Relaxed structures from a DFT study of Ga on Hf's site near the interface of amorphous HfO2 on amorphous InGaZn4O7

They can include metastable forms and reference structures, such as a clean host or a free molecule. Learned potentials proposed many of the starting structures, and made any amorphous part.

A periodic cell (Ga12Hf39In11O157Zn44, charge +1), relaxed in HSE06:
263
Lattice="11 0 0 0 11 0 0 0 26.5684" pbc="T T T"
O 4.439 8.586 0.091
O 2.954 6.473 0.648
O 10.95 7.15 0.602
In 1.512 2.52 0.91
O 9.727 9.538 0.898
O 6.768 9.001 0.959
Zn 7.339 7.134 1.142
Zn 0.197 10.794 1.078
O 6.183 5.56 1.311
Zn 2.895 8.381 1.407
Zn 5.885 1.815 1.456
O 1.246 4.485 1.463
O 1.905 9.983 1.477
O 5.167 10.997 1.52
In 7.993 10.524 1.614
O 10.885 1.594 2.026
Zn 4.431 6.027 1.973
Zn 3.337 0.074 2.202
Zn 10.171 7.932 2.231
O 7.826 1.458 2.283
O 2.646 1.874 2.522
O 5.388 3.265 2.599
Zn 5.545 9.171 2.555
O 8.902 4.132 2.699
Zn 6.924 4.382 2.711
Ga 9.316 2.374 2.777
O 8.425 7.259 2.808
O 4.24 7.819 2.857
Zn 1.465 5.182 3.212
O 3.449 5.44 3.609
O 7.064 9.981 3.602
O 0.11 6.504 3.683
Zn 0.988 1.86 3.755
In 3.743 3.243 3.772
O 10.277 9.172 3.937
O 4.006 10.559 4.031
In 9.039 5.712 4.144
Zn 5.79 0.249 4.419
O 1.727 3.551 4.442
O 9.969 1.876 4.507
Zn 8.224 8.695 4.478
O 7.09 4.882 4.631
Ga 3.632 7.07 4.582
O 2.195 8.353 4.594
Zn 10.153 10.941 4.749
Ga 0.412 7.944 4.795
O 5.018 2.083 5.049
O 1.285 0.307 5.111
Ga 2.741 10.03 5.187
Zn 6.377 3.368 5.506
O 8.279 7.192 5.688
O 5.058 7.397 5.685
Zn 1.034 4.686 5.931
O 10.036 4.955 5.874
Zn 9.565 3.059 6.113
Zn 6.521 6.147 6.095
O 8.9 10.401 6.12
O 2.364 6.078 6.29
O 6.012 10.859 6.396
O 0.078 7.922 6.589
Ga 1.185 1.341 6.673
O 7.771 2.412 6.741
Zn 5.363 8.988 6.746
Zn 4.668 1.312 6.783
O 0.458 2.984 6.934
O 5.354 4.508 6.895
O 3.304 9.507 6.894
Ga 7.692 0.503 6.954
In 9.46 6.559 7.339
O 2.85 1.125 7.421
Zn 10.188 9.551 7.384
Zn 3.695 5.282 7.489
Zn 1.969 7.627 7.576
O 0.111 0.281 7.725
O 7.63 5.51 7.984
O 6.348 8.333 8.34
In 6.573 3.65 8.427
O 5.233 2.019 8.516
Ga 2.655 10.444 8.478
Zn 0.631 3.876 8.739
O 10.683 5.571 8.746
O 7.705 0.25 8.758
O 9.396 8.376 8.762
O 1.456 9.069 8.848
O 2.602 4.132 8.901
O 3.489 6.879 8.853
Zn 3.308 2.339 9.221
Zn 4.628 8.348 9.426
Ga 0.237 0.904 9.462
Zn 5.736 0.516 9.604
In 6.732 6.449 9.593
O 4.184 10.237 9.6
O 2.036 0.747 9.841
O 10.683 2.574 9.826
In 7.707 9.334 9.795
O 5.349 4.89 10.035
In 10.944 8.928 10.313
O 7.346 3.093 10.393
In 3.296 5.495 10.444
O 10.12 10.856 10.412
Zn 8.241 1.326 10.459
Ga 10.266 5.917 10.476
O 6.048 7.982 10.821
O 8.412 6.11 10.867
O 4.041 2.071 11.057
O 0.499 7.115 11.112
O 6.878 10.959 11.084
Zn 5.546 3.319 11.347
O 8.921 8.865 11.489
In 3.312 10.962 11.532
Zn 8.411 4.243 11.588
O 10.399 4.535 11.706
Zn 10.729 2.603 11.788
O 1.587 9.777 11.95
O 2.267 4.589 12.052
O 3.693 6.885 12.069
Zn 2.039 7.932 12.232
O 9.052 1.566 12.322
Zn 9.418 10.596 12.271
Zn 2.697 2.664 12.395
Zn 8.286 7.385 12.527
Ga 5.149 7.943 12.497
O 4.684 9.712 12.592
Zn 6.346 10.778 12.935
O 0.994 1.789 12.97
O 5.083 3.988 13.148
Zn 0.546 5.431 13.069
O 6.508 7.061 13.384
O 3.688 0.897 13.463
O 8.123 4.071 13.502
Zn 3.431 5.116 13.586
Zn 1.052 10.801 13.71
O 6.506 1.615 13.768
O 9.532 6.635 13.838
O 1.396 7.081 13.839
Ga 8.238 2.249 13.899
Zn 6.427 5.102 13.868
O 10.195 9.934 13.921
Zn 10.741 8.069 14.34
O 7.167 9.624 14.273
O 2.888 3.169 14.41
Hf 4.757 2.22 14.635
O 10.896 4.218 14.59
Zn 4.019 10.222 14.618
O 4.468 8.199 14.794
O 2.15 9.653 14.931
Hf 1.056 2.613 14.975
O 9.358 1.545 15.196
Hf 9.187 5.16 15.208
O 3.114 5.721 15.402
Hf 8.742 10.324 15.384
O 7.184 5.87 15.502
Hf 2.564 7.677 15.539
Hf 6.471 7.86 15.489
O 0.97 0.771 15.599
O 4.709 0.724 16.026
O 5.053 3.745 16.038
O 8.432 8.36 16.069
O 8.072 3.684 16.156
O 0.595 7.968 16.201
O 7.484 0.531 16.443
O 1.774 3.233 16.793
O 10.161 10.017 16.783
Hf 1.262 10.248 16.918
Hf 3.336 4.53 17.024
O 9.572 5.997 16.955
O 5.502 6.684 17.028
O 5.87 9.188 16.974
O 2.908 8.858 17.247
Hf 8.706 2.048 17.263
Hf 6.543 4.78 17.272
Hf 9.989 7.969 17.421
Hf 5.843 0.126 17.597
O 10.231 3.496 17.937
O 3.068 6.319 18.039
O 1.836 0.7 18.149
Hf 4.537 8.033 18.197
O 10.171 1.076 18.376
O 7.393 3.114 18.427
O 4.873 4.346 18.44
Hf 0.878 2.364 18.563
O 7.606 5.887 18.744
O 10.908 6.4 18.796
O 0.335 9.166 18.751
O 7.597 0.493 18.867
O 8.685 8.685 18.897
Hf 9.335 4.998 19.015
O 4.801 9.975 18.982
O 2.369 3.917 19.134
O 5.16 1.59 19.195
Hf 9.391 10.586 19.552
Ga 2.459 5.867 19.741
O 5.721 7.497 19.839
O 0.732 6.638 19.928
Hf 4.226 3.316 20.038
Hf 7.241 2.046 20.304
Hf 7.727 7.648 20.305
O 8.925 3.614 20.427
O 3.029 7.704 20.403
Hf 1.224 8.833 20.47
Hf 4.405 0.063 20.553
O 0.554 2.194 20.619
O 2.46 10.428 20.609
O 8.921 1.028 20.906
O 9.114 6.323 20.893
O 10.956 10.429 21.031
O 3.357 1.781 21.134
O 5.938 3.5 21.085
O 3.561 5.127 21.124
O 8.443 9.494 21.277
O 6.222 0.56 21.382
Hf 4.74 7.468 21.66
Hf 1.609 0.859 21.82
Hf 9.852 2.569 21.845
O 4.757 9.523 21.903
O 0.01 8.1 22.103
O 6.763 8.035 22.169
O 1.222 5.965 22.481
O 7.828 2.559 22.641
O 5.786 5.939 22.616
Hf 10.064 6.181 22.702
Hf 6.635 10.083 22.692
Hf 9.958 9.893 22.811
O 10.887 1.077 23.018
O 1.675 3.228 22.987
Hf 6.457 4.108 23.002
O 10.26 4.16 23.005
Hf 2.785 4.768 23.038
O 1.73 9.72 23.007
O 3.54 7.265 23.323
O 8.202 5.488 23.549
Hf 1.533 7.734 23.54
O 4.545 3.559 23.605
O 8.322 10.842 23.604
O 8.988 8.068 23.679
O 2.41 1.025 23.776
Hf 7.093 7.128 24.113
O 5.772 0.672 24.189
O 6.134 8.966 24.488
Hf 0.613 2.442 24.572
O 10.991 6.759 24.64
Hf 7.726 1.485 24.683
O 10.829 9.633 24.71
Hf 4.087 1.938 24.842
Zn 9.153 4.131 24.816
O 2.469 5.657 24.871
O 9.559 2.152 24.953
O 7.16 3.533 24.956
Hf 1.897 10.446 24.98
O 5.618 6.116 25.232
O 2.202 8.435 25.321
Hf 3.907 7.118 25.464
O 3.714 0.04 25.723
O 2.418 2.886 25.659
O 0.005 4.12 25.672
Hf 9.865 8.146 25.717
O 8.162 7.138 25.926
O 0.834 0.873 26.042
Hf 5.572 10.181 26.096
O 7.316 0.38 26.319
Zn 5.937 4.406 26.275
O 5.128 2.612 26.382
Hf 1.078 5.666 26.405

A periodic cell (Ga12Hf39In11O157Zn44, net moment 1 μB), relaxed in HSE06:
263
Lattice="11 0 0 0 11 0 0 0 26.5684" pbc="T T T"
O 4.373 8.666 0.196
O 10.957 7.116 0.561
O 2.952 6.534 0.658
In 1.428 2.531 0.881
O 6.782 8.974 0.887
O 9.715 9.494 0.857
Zn 7.343 7.111 1.137
Zn 0.182 10.77 1.065
O 6.163 5.559 1.299
Zn 5.917 1.794 1.411
O 1.342 4.503 1.484
Zn 2.845 8.384 1.512
O 5.139 10.995 1.496
O 1.843 9.967 1.62
In 7.992 10.504 1.571
O 10.87 1.577 2.022
Zn 4.422 6.047 1.968
Zn 3.318 0.086 2.203
Zn 10.199 7.922 2.199
O 7.831 1.424 2.297
O 2.625 1.887 2.481
Zn 5.535 9.161 2.48
O 5.422 3.237 2.563
O 8.917 4.121 2.671
Zn 6.933 4.383 2.685
Ga 9.311 2.358 2.772
O 8.453 7.242 2.779
O 4.252 7.814 2.897
Zn 1.509 5.192 3.23
O 3.492 5.424 3.613
O 7.065 9.946 3.551
Zn 1.003 1.86 3.74
In 3.767 3.22 3.723
O 0.138 6.517 3.662
O 10.278 9.176 3.916
O 4.017 10.594 4.03
In 9.074 5.701 4.124
Zn 5.823 0.229 4.393
O 1.761 3.542 4.439
Zn 8.237 8.678 4.428
O 9.991 1.885 4.498
O 7.127 4.887 4.599
Ga 3.641 7.05 4.62
O 2.209 8.364 4.583
Zn 10.17 10.946 4.74
Ga 0.424 7.962 4.778
O 5.056 2.084 5.018
O 1.3 0.311 5.108
Ga 2.761 10.036 5.176
Zn 6.41 3.37 5.478
O 8.32 7.195 5.664
O 5.082 7.397 5.709
Zn 1.081 4.689 5.915
O 10.083 4.97 5.86
Zn 9.607 3.069 6.102
Zn 6.57 6.159 6.071
O 8.931 10.425 6.122
O 2.418 6.111 6.219
O 6.06 10.849 6.373
O 0.114 7.943 6.579
Ga 1.225 1.349 6.667
O 7.815 2.434 6.719
Zn 4.719 1.302 6.751
Zn 5.401 8.991 6.764
O 0.496 2.993 6.918
O 5.432 4.541 6.852
O 3.321 9.499 6.884
Ga 7.721 0.523 6.967
In 9.506 6.581 7.333
O 2.898 1.12 7.405
Zn 3.768 5.314 7.398
Zn 10.214 9.581 7.388
Zn 2.032 7.687 7.533
O 0.151 0.306 7.733
O 7.694 5.548 7.993
O 5.325 2.044 8.438
In 6.645 3.686 8.401
O 6.393 8.353 8.367
Ga 2.695 10.456 8.478
Zn 0.698 3.895 8.713
O 10.723 5.574 8.748
O 7.785 0.289 8.764
O 2.676 4.13 8.763
O 3.544 6.909 8.78
O 9.424 8.397 8.757
O 1.487 9.092 8.844
Zn 3.38 2.357 9.169
Ga 0.286 0.935 9.468
Zn 4.679 8.353 9.463
In 6.813 6.484 9.622
O 4.218 10.235 9.597
Zn 5.683 0.661 9.749
O 2.087 0.78 9.84
O 10.77 2.617 9.838
In 7.724 9.387 9.797
O 5.426 4.906 9.972
In 3.374 5.49 10.311
In 10.965 8.947 10.306
Zn 8.298 1.373 10.427
O 7.438 3.149 10.383
O 10.163 10.88 10.403
Ga 10.312 5.922 10.479
O 4.26 1.953 10.918
O 8.469 6.128 10.908
O 6.076 7.99 10.871
O 0.522 7.142 11.097
O 6.93 10.998 11.092
Zn 5.633 3.342 11.306
O 8.93 8.877 11.497
In 3.338 10.922 11.517
Zn 8.445 4.285 11.674
Zn 10.844 2.671 11.794
O 2.487 4.413 11.835
O 10.46 4.588 11.768
O 1.601 9.789 11.938
O 3.717 6.906 11.984
Zn 2.052 7.93 12.22
Zn 9.427 10.635 12.237
O 9.136 1.635 12.287
Zn 2.869 2.598 12.381
Zn 8.285 7.415 12.593
Ga 5.166 7.938 12.578
O 4.7 9.728 12.627
Zn 6.384 10.762 12.934
O 1.087 1.885 13.007
O 5.167 3.94 13.088
Zn 0.286 5.599 13.231
Zn 3.546 5.183 13.268
O 3.727 1.017 13.37
O 6.514 7.001 13.441
O 8.174 4.114 13.592
Zn 1.07 10.878 13.716
O 6.595 1.584 13.77
O 1.385 7.105 13.82
Ga 8.304 2.285 13.851
O 9.578 6.688 13.929
O 10.203 10.023 13.885
Zn 6.438 5.031 14.051
Zn 10.806 8.204 14.339
O 7.194 9.593 14.259
Hf 4.856 2.221 14.63
O 3.009 3.214 14.64
O 10.891 4.273 14.713
Zn 4.032 10.219 14.668
O 4.507 8.222 14.784
O 2.149 9.686 14.898
Hf 1.14 2.702 15.013
O 3.323 5.767 15.017
O 9.29 1.558 15.218
Hf 9.259 5.281 15.445
Hf 8.721 10.377 15.367
O 1 0.871 15.6
O 7.281 5.919 15.626
Hf 2.594 7.608 15.571
Hf 6.456 7.853 15.565
O 5.273 3.819 15.901
O 4.742 0.696 15.97
O 8.438 8.394 16.108
O 0.617 7.954 16.165
O 8.19 3.804 16.305
O 7.495 0.486 16.542
O 10.227 10.049 16.633
Hf 3.397 4.619 16.665
O 1.748 3.393 16.866
Hf 1.322 10.284 16.875
O 5.847 9.151 17.01
O 5.523 6.635 17.095
O 9.808 6.068 17.226
O 2.953 9.006 17.174
Hf 8.658 2.08 17.255
Hf 6.548 4.777 17.396
O 2.955 6.478 17.353
Hf 10.015 8.101 17.382
Hf 5.799 0.068 17.649
O 1.861 0.732 18.118
O 10.163 3.504 18.125
Hf 4.358 7.949 18.214
O 10.063 1.024 18.333
O 7.133 2.862 18.329
O 4.65 4.303 18.328
Hf 0.834 2.336 18.556
O 0.374 9.218 18.618
O 7.677 5.773 18.817
O 7.428 0.282 19.007
O 8.776 8.654 18.957
O 4.731 9.91 18.989
O 5.011 1.519 19.207
Hf 9.52 5.069 19.263
O 2.085 3.742 19.423
O 0.556 6.609 19.633
Hf 9.307 10.614 19.593
O 5.71 7.444 19.787
Hf 4.045 3.268 19.982
O 3.089 7.75 20.128
Hf 7.082 1.973 20.284
Hf 7.657 7.667 20.304
Hf 1.15 8.547 20.283
O 8.53 3.586 20.408
Ga 1.547 5.254 20.459
Hf 4.274 10.993 20.541
O 0.451 1.934 20.567
O 2.349 10.255 20.558
O 8.851 1.063 20.895
O 10.768 4.533 20.935
O 9.012 6.407 20.943
O 10.832 10.222 21.023
O 3.194 1.672 21.122
O 5.76 3.416 21.077
O 3.377 5.074 21.087
O 8.257 9.484 21.33
O 6.08 0.514 21.445
Hf 4.622 7.463 21.51
Hf 9.848 2.668 21.653
Hf 1.479 0.632 21.756
O 4.67 9.46 21.904
O 10.94 7.944 22.125
O 6.637 7.884 22.186
O 1.356 5.891 22.426
Hf 10.16 5.859 22.52
O 5.369 5.756 22.583
O 7.778 2.512 22.694
Hf 6.534 10.019 22.701
Hf 9.826 9.821 22.817
Hf 6.499 4.068 22.922
O 10.78 1.105 22.977
O 1.666 9.729 23.007
O 1.796 3.483 23.085
Hf 3.304 5.032 23.118
O 10.251 3.892 23.32
O 8.097 5.495 23.305
O 3.453 7.264 23.251
Hf 1.426 7.702 23.547
O 8.232 10.843 23.59
O 2.247 1.147 23.725
O 4.592 3.485 23.65
O 8.782 8.237 23.817
Hf 7.068 7.087 24.135
O 5.705 0.589 24.247
Hf 0.493 2.438 24.526
O 5.953 8.862 24.515
O 10.894 6.661 24.554
Hf 7.7 1.481 24.653
O 10.802 9.548 24.678
Hf 4.007 1.921 24.871
O 2.473 5.752 24.887
Hf 1.809 10.468 24.922
O 7.181 3.603 24.966
Zn 9.118 4.049 25.026
O 9.502 2.04 25.147
O 5.511 6.111 25.207
O 2.167 8.476 25.289
Hf 3.885 7.266 25.493
O 3.619 0.03 25.682
O 2.361 2.877 25.651
Hf 9.808 8.079 25.683
O 10.974 4.055 25.833
O 8.158 6.944 25.915
O 0.775 0.846 26.029
Hf 5.529 10.214 26.066
O 7.248 0.4 26.335
Zn 5.891 4.416 26.254
O 5.106 2.607 26.356
Hf 1.097 5.636 26.41

A periodic cell (Ga12Hf39In11O157Zn44, charge -1), relaxed in HSE06:
263
Lattice="11 0 0 0 11 0 0 0 26.5684" pbc="T T T"
O 4.364 8.66 0.242
O 10.892 7.113 0.56
O 2.913 6.554 0.683
In 1.402 2.548 0.784
O 6.775 8.965 0.905
O 9.703 9.507 0.863
Zn 0.171 10.789 1.033
Zn 7.321 7.093 1.126
O 6.138 5.541 1.298
Zn 5.913 1.778 1.407
O 1.327 4.497 1.47
Zn 2.819 8.391 1.536
O 5.131 10.982 1.507
In 7.984 10.496 1.588
O 1.81 9.967 1.653
O 10.85 1.594 1.998
Zn 4.402 6.051 1.961
Zn 3.299 0.1 2.174
Zn 10.164 7.945 2.19
O 7.816 1.418 2.308
O 2.602 1.906 2.419
Zn 5.515 9.154 2.478
O 5.421 3.214 2.574
O 8.899 4.121 2.67
Zn 6.915 4.381 2.686
Ga 9.299 2.358 2.762
O 8.429 7.238 2.782
O 4.24 7.807 2.918
Zn 1.494 5.178 3.218
O 3.475 5.413 3.611
O 7.044 9.941 3.564
Zn 0.992 1.854 3.688
In 3.744 3.206 3.696
O 0.124 6.504 3.664
O 10.255 9.168 3.923
O 3.985 10.609 4.021
In 9.059 5.699 4.12
Zn 5.795 0.225 4.39
O 1.744 3.526 4.431
Zn 8.215 8.67 4.432
O 9.976 1.883 4.49
O 7.111 4.883 4.604
Ga 3.626 7.037 4.626
O 2.191 8.355 4.589
Zn 10.155 10.946 4.736
Ga 0.406 7.953 4.775
O 5.028 2.08 5.019
O 1.281 0.314 5.095
Ga 2.739 10.035 5.166
Zn 6.382 3.366 5.472
O 8.302 7.191 5.669
O 5.059 7.385 5.729
Zn 1.064 4.681 5.905
O 10.064 4.965 5.858
Zn 9.589 3.063 6.091
Zn 6.555 6.152 6.079
O 8.918 10.426 6.124
O 2.402 6.102 6.223
O 6.04 10.843 6.376
O 0.098 7.938 6.578
Ga 1.208 1.35 6.655
O 7.796 2.43 6.717
Zn 4.7 1.299 6.752
Zn 5.376 8.985 6.779
O 0.479 2.992 6.918
O 5.415 4.534 6.858
O 3.3 9.5 6.879
Ga 7.702 0.518 6.968
In 9.488 6.578 7.336
O 2.878 1.121 7.401
Zn 3.753 5.313 7.407
Zn 10.201 9.579 7.389
Zn 2.018 7.686 7.532
O 0.137 0.308 7.729
O 7.672 5.55 7.999
O 5.309 2.039 8.439
In 6.632 3.68 8.402
O 6.373 8.351 8.381
Ga 2.68 10.456 8.478
Zn 0.682 3.89 8.715
O 10.707 5.569 8.744
O 7.769 0.284 8.766
O 2.661 4.131 8.774
O 3.53 6.911 8.787
O 9.41 8.395 8.758
O 1.467 9.094 8.838
Zn 3.364 2.355 9.172
Ga 0.274 0.932 9.467
Zn 4.665 8.352 9.498
In 6.792 6.482 9.637
O 4.203 10.235 9.596
Zn 5.673 0.656 9.752
O 2.075 0.779 9.838
O 10.764 2.613 9.848
In 7.709 9.382 9.807
O 5.41 4.899 9.977
In 3.358 5.495 10.323
In 10.954 8.945 10.311
Zn 8.294 1.357 10.445
O 7.427 3.135 10.38
O 10.151 10.879 10.407
Ga 10.301 5.92 10.478
O 4.245 1.951 10.918
O 8.459 6.119 10.902
O 6.062 7.987 10.895
O 0.525 7.134 11.085
O 6.92 10.993 11.096
Zn 5.625 3.331 11.308
O 8.93 8.876 11.495
In 3.329 10.931 11.527
Zn 8.441 4.273 11.668
Zn 10.84 2.663 11.813
O 2.47 4.419 11.849
O 10.454 4.58 11.757
O 1.59 9.795 11.935
O 3.703 6.915 11.99
Zn 2.034 7.94 12.239
O 9.137 1.615 12.299
Zn 9.44 10.619 12.264
Zn 2.863 2.606 12.402
Zn 8.272 7.417 12.588
Ga 5.143 7.942 12.639
O 4.702 9.746 12.623
O 1.085 1.889 13.031
Zn 6.4 10.746 12.951
O 5.148 3.928 13.084
Zn 0.306 5.593 13.212
Zn 3.543 5.192 13.271
O 3.721 1.032 13.375
O 6.518 6.977 13.435
O 8.158 4.082 13.576
Zn 1.061 10.872 13.742
O 6.593 1.574 13.77
O 1.376 7.105 13.832
Ga 8.31 2.255 13.878
O 9.58 6.67 13.885
O 10.208 9.997 13.91
Zn 6.42 5.014 14.048
O 7.219 9.558 14.255
Zn 10.774 8.168 14.415
Hf 4.86 2.213 14.641
O 3.015 3.216 14.674
O 10.904 4.253 14.673
O 4.528 8.214 14.737
Zn 4.041 10.212 14.678
O 2.16 9.683 14.895
Hf 1.149 2.706 15.046
O 3.336 5.775 15.017
O 9.317 1.546 15.234
Hf 9.241 5.245 15.374
Hf 8.747 10.31 15.419
O 1.003 0.87 15.612
O 7.27 5.887 15.613
Hf 2.599 7.617 15.569
Hf 6.506 7.838 15.57
O 5.284 3.812 15.904
O 4.748 0.682 15.97
O 8.47 8.338 16.122
O 0.646 7.948 16.202
O 8.186 3.77 16.282
O 7.498 0.478 16.513
Hf 3.423 4.633 16.671
O 10.241 10.005 16.679
O 1.764 3.428 16.912
Hf 1.33 10.296 16.901
O 5.852 9.133 16.989
O 9.809 6.005 17.102
O 5.518 6.615 17.087
O 2.974 9.011 17.166
Hf 8.666 2.071 17.265
O 2.952 6.486 17.35
Hf 6.58 4.77 17.397
Hf 10.111 8.007 17.528
Hf 5.818 0.046 17.64
O 1.891 0.766 18.115
O 10.17 3.523 18.152
Hf 4.356 7.92 18.212
O 10.099 1.043 18.328
O 7.138 2.881 18.33
O 4.66 4.298 18.343
Hf 0.844 2.353 18.571
O 0.409 9.361 18.642
O 7.728 5.825 18.76
O 8.689 8.727 18.914
O 7.471 0.319 18.955
O 4.763 9.872 18.982
O 5.036 1.486 19.198
Hf 9.608 5.199 19.192
O 10.89 6.945 19.27
O 2.126 3.648 19.57
Hf 9.347 10.599 19.558
O 5.679 7.395 19.797
Hf 4.117 3.23 19.993
O 3.02 7.691 20.125
Hf 7.11 1.952 20.259
Hf 7.639 7.682 20.282
Hf 1.088 8.483 20.258
O 8.508 3.586 20.443
O 2.332 10.207 20.544
Hf 4.264 10.94 20.532
O 0.457 1.963 20.593
O 8.862 1.034 20.885
O 10.76 4.593 20.916
O 8.894 6.371 21.004
O 10.831 10.21 21.02
O 3.223 1.615 21.122
O 5.81 3.366 21.103
Ga 1.605 4.448 21.197
O 3.509 4.952 21.255
O 8.257 9.472 21.324
O 6.088 0.469 21.422
Hf 4.585 7.403 21.519
Hf 9.8 2.664 21.643
Hf 1.488 0.597 21.744
O 4.641 9.417 21.894
O 10.885 7.949 22.114
O 6.608 7.9 22.175
O 1.338 6.005 22.35
Hf 10.112 5.911 22.529
O 7.84 2.453 22.737
O 5.505 5.767 22.664
Hf 6.513 10.007 22.706
Hf 9.811 9.781 22.794
O 1.898 3.549 22.901
Hf 6.584 4.023 22.926
O 10.826 1.118 22.968
O 1.631 9.692 22.999
O 10.283 3.903 23.284
Hf 3.407 4.939 23.274
O 3.487 7.227 23.29
O 8.145 5.444 23.395
Hf 1.435 7.681 23.524
O 8.226 10.79 23.608
O 2.286 1.071 23.714
O 4.728 3.44 23.701
O 8.762 8.169 23.778
Hf 6.997 7.032 24.088
O 5.717 0.532 24.245
Hf 0.612 2.527 24.373
O 5.897 8.802 24.543
O 10.887 6.672 24.556
Hf 7.779 1.451 24.678
O 10.757 9.56 24.689
Hf 4.036 1.85 24.837
O 2.449 5.763 24.914
Hf 1.781 10.46 24.914
O 7.216 3.554 25.001
Zn 9.16 4.023 25.004
O 9.574 2.032 25.101
O 5.438 6.051 25.226
O 2.155 8.469 25.287
O 2.41 2.909 25.547
Hf 3.874 7.287 25.506
Hf 9.76 8.068 25.655
O 3.618 10.993 25.692
O 0.029 4.047 25.802
O 8.095 6.958 25.898
O 0.824 0.875 26.032
Hf 5.531 10.188 26.075
Zn 5.882 4.365 26.245
O 7.255 0.379 26.348
O 5.09 2.556 26.36
Hf 1.074 5.666 26.419
